Relaxed structures from a DFT study of a free-standing 0.48 nm diameter [100] nanowire of Mo3Al (Pm-3n); 6 atoms per repeat

They can include metastable forms, forms that only their symmetry keeps from distorting, and reference structures, such as a clean host or a free molecule. Many lattices were held, and may come from another functional.

A wire (2 Al and 4 Mo atoms), relaxed in PBEsol:
6
Lattice="4.9501 0 0 0 14.5 0 0 -7.25 12.5574" pbc="T F F"
Al 0 2.522 4.687
Mo 2.475 3.602 5.177
Mo 0 4.727 6.301
Mo 1.238 2.841 7.063
Mo 3.713 2.841 7.063
Al 2.475 5.217 7.382

A wire (2 Al and 4 Mo atoms), relaxed in r2SCAN:
6
Lattice="4.9501 0 0 0 14.5 0 0 -7.25 12.5574" pbc="T F F"
Al 0 2.522 4.686
Mo 2.475 3.605 5.17
Mo 0 4.734 6.299
Mo 1.238 2.836 7.068
Mo 3.713 2.836 7.068
Al 2.475 5.218 7.382
